Relaxed point defects in Nb4N5 (I4/m)

Each is one defect in a periodic cell, named by the atoms that it adds and removes. Nearby atoms may have rearranged, and its site needn't be the most stable one. Unless it was free, the lattice is the bulk crystal's, which may come from another functional.

Po in place of one Nb atom (N40Nb31Po), relaxed in r2SCAN:
72
Lattice="-6.8792 6.8792 0 -6.8792 -6.8792 0 6.8792 0 8.5596" pbc="T T T"
Po -6.114 -4.904 0
N -8.253 -4.097 0
N -5.563 -2.688 0
Nb -7.594 -1.92 0
N -9.675 -1.358 0
N -2.856 -1.421 0
Nb -11.772 -0.85 0
Nb -4.943 -0.675 0
N -6.876 0.012 0
Nb -1.952 0.562 0
Nb -8.848 0.709 0
N -10.903 1.222 0
N -4.052 1.353 0
Nb -6.165 1.97 0
N -8.218 2.756 0
N -5.555 4.034 0
Nb -7.623 4.886 0
N -6.853 6.801 0
N -7.522 -2.11 2.129
N -0.649 -2.131 2.148
Nb -9.607 -1.498 2.149
Nb -2.678 -1.442 2.087
N -4.755 -0.627 2.132
N -8.951 0.605 2.118
N -2.117 0.659 2.143
Nb -4.174 1.46 2.101
N -6.252 2.119 2.14
Nb -5.409 4.157 2.144
N -4.754 6.242 2.141
Nb -4.055 -5.368 2.237
N -6.224 -4.665 2.24
N -3.443 -3.399 2.163
Nb -5.387 -2.671 2.214
Nb -8.392 2.713 2.167
Nb -1.546 2.741 2.169
N -3.473 3.434 2.151
Nb -8.866 0.737 4.233
N -4.088 1.334 4.244
N -4.088 -5.545 4.316
N -1.317 -4.074 4.293
N -5.559 -2.803 4.305
Nb -7.597 -1.945 4.263
Nb -0.718 -1.945 4.297
N -2.796 -1.301 4.276
Nb -4.93 -0.715 4.296
Nb 1.95 -0.715 4.263
N -6.894 -0.001 4.283
N -0.015 -0.001 4.277
Nb -1.986 0.737 4.327
Nb -6.153 1.913 4.254
Nb 0.726 1.913 4.305
N -1.317 2.805 4.267
N -5.559 4.076 4.255
N -2.796 5.578 4.284
Nb 1.492 -2.671 6.345
Nb -4.055 1.511 6.323
N -6.224 2.214 6.32
N -2.117 -6.22 6.417
Nb -1.546 -4.138 6.391
N -3.473 -3.445 6.408
Nb -5.409 -2.722 6.416
N -0.643 -2.11 6.431
Nb -2.728 -1.498 6.41
N -4.754 -0.637 6.419
N 2.124 -0.627 6.428
N -2.072 0.605 6.442
N 0.627 2.119 6.42
Nb -1.513 2.713 6.393
N -3.443 3.481 6.397
N -0.649 4.748 6.412
Nb 2.705 1.46 6.458
Nb -2.678 5.437 6.472
